Relaxed crystal structures

FeAl3Si2 (I-42m), relaxed in r2SCAN:
{"group": "I-42m", "cell": {"a": 6.047, "c": 9.407}, "sites": [["Fe", "4c", 0, 0.5, 0], ["Al", "4d", 0, 0.5, 0.25], ["Si", "8i", 0.1484, 0.1484, 0.1092], ["Al", "8i", 0.1607, 0.1607, 0.4001]]}

Gd2FeAl3 (R-3m), relaxed in r2SCAN:
{"group": "R-3m", "cell": {"a": 5.534, "c": 13.413}, "sites": [["Fe", "3a", 0, 0, 0], ["Al", "9d", 0.5, 0, 0.5], ["Gd", "6c", 0, 0, 0.3733]]}

FeAuAl3 (P3m1), relaxed in r2SCAN:
{"group": "P3m1", "cell": {"a": 4.194, "c": 5.146}, "sites": [["Al", "1a", 0, 0, 0], ["Au", "1b", "1/3", "2/3", 0.2177], ["Al", "1b", "1/3", "2/3", 0.7111], ["Al", "1c", "2/3", "1/3", 0.4216], ["Fe", "1c", "2/3", "1/3", 0.9]]}

Yb2FeAl3 (R-3m), relaxed in r2SCAN:
{"group": "R-3m", "cell": {"a": 5.526, "c": 12.954}, "sites": [["Fe", "3a", 0, 0, 0], ["Al", "9d", 0.5, 0, 0.5], ["Yb", "6c", 0, 0, 0.3756]]}

Gd3FeAl5 (P-3m1), relaxed in r2SCAN:
{"group": "P-3m1", "cell": {"a": 5.554, "c": 13.469}, "sites": [["Al", "1a", 0, 0, 0], ["Fe", "2d", "1/3", "2/3", 0.6628], ["Al", "3f", 0.5, 0, 0.5], ["Al", "6i", 0.8305, 0.1695, 0.1711], ["Gd", "2c", 0, 0, 0.3724], ["Gd", "2d", "1/3", "2/3", 0.0435], ["Gd", "2d", "1/3", "2/3", 0.2936]]}

Gd3FeAl5 (C2/m), relaxed in r2SCAN:
{"group": "C2/m", "cell": {"a": 9.588, "b": 16.662, "c": 5.522, "beta": 125.27}, "sites": [["Al", "2a", 0, 0, 0], ["Fe", "4g", 0, 0.331, 0], ["Al", "2c", 0, 0, 0.5], ["Al", "4h", 0, 0.3326, 0.5], ["Al", "4f", 0.25, 0.25, 0.5], ["Al", "8j", 0.2569, 0.0853, 0.5147], ["Gd", "4i", 0.3743, 0, 0.1207], ["Gd", "8j", 0.3733, 0.3327, 0.1215]]}

FeAu3Al6 (P3m1), relaxed in r2SCAN:
{"group": "P3m1", "cell": {"a": 4.234, "c": 10.594}, "sites": [["Al", "1a", 0, 0, 0], ["Au", "1b", "1/3", "2/3", 0.1254], ["Al", "1c", "2/3", "1/3", 0.2032], ["Al", "1b", "1/3", "2/3", 0.3636], ["Au", "1c", "2/3", "1/3", 0.4441], ["Al", "1a", 0, 0, 0.5447], ["Au", "1b", "1/3", "2/3", 0.6364], ["Al", "1c", "2/3", "1/3", 0.7421], ["Al", "1b", "1/3", "2/3", 0.8788], ["Fe", "1c", "2/3", "1/3", 0.9671]]}
